Relaxed point defects in In2GeSiSe6 (P31m)

Each is one defect in a periodic cell, named by the atoms that it adds and removes. Nearby atoms may have rearranged, and its site needn't be the most stable one. Unless it was free, the lattice is the bulk crystal's, which may come from another functional.

One Se vacancy (Ge6In12Se35Si6), relaxed in r2SCAN+rVV10:
59
Lattice="-9.8401 -5.6812 0 9.8401 -5.6812 0 -19.6802 0 13.5755" pbc="T T T"
In -3.199 -9.513 0.066
In -0.04 -7.596 0.066
In -0.04 -3.766 0.066
In -3.199 -1.85 0.066
Ge -3.342 -5.681 1.086
Ge 3.288 -5.681 1.109
Ge -9.468 -5.681 1.58
Se 2.161 -7.676 1.743
Se -4.552 -7.61 1.725
Se -4.552 -3.752 1.725
Se 2.161 -3.686 1.743
Se -1.142 -9.409 1.79
Se -1.083 -5.681 1.786
Se 5.534 -5.681 1.806
Se -1.142 -1.954 1.79
Se -5.48 -9.454 5.02
Se -8.758 -7.591 5.017
Se -2.208 -7.587 5.007
Se -12.063 -5.681 5.016
Se -5.517 -5.681 5.013
Se 1.059 -5.681 5.014
Se -8.758 -3.771 5.017
Se -2.208 -3.775 5.007
Se -5.48 -1.909 5.02
Si -16.42 -5.681 5.595
Si -9.859 -5.681 5.588
Si -3.311 -5.681 5.584
In -9.862 -9.466 6.799
In -13.135 -7.579 6.796
In -6.585 -7.576 6.806
In -13.135 -3.784 6.796
In -6.585 -3.787 6.806
In -9.862 -1.896 6.799
Ge -16.418 -5.681 7.915
Ge -9.86 -5.681 7.909
Ge -3.303 -5.681 7.902
Se -14.274 -9.397 8.563
Se -17.556 -7.645 8.574
Se -10.99 -7.648 8.569
Se -20.712 -5.681 8.558
Se -14.141 -5.681 8.558
Se -7.592 -5.681 8.57
Se -17.556 -3.717 8.574
Se -10.99 -3.714 8.569
Se -14.274 -1.965 8.563
Se -15.198 -7.499 11.721
Se -15.198 -3.864 11.721
Se -21.874 -7.597 11.795
Se -25.177 -5.681 11.764
Se -18.625 -5.681 11.825
Se -21.874 -3.765 11.795
Se -18.572 -9.488 11.915
Se -11.888 -5.681 11.916
Se -18.572 -1.875 11.915
Si -22.96 -5.681 12.341
Si -16.419 -5.681 12.36
Si -9.76 -5.681 12.792
In -16.294 -9.285 13.366
In -16.294 -2.077 13.366
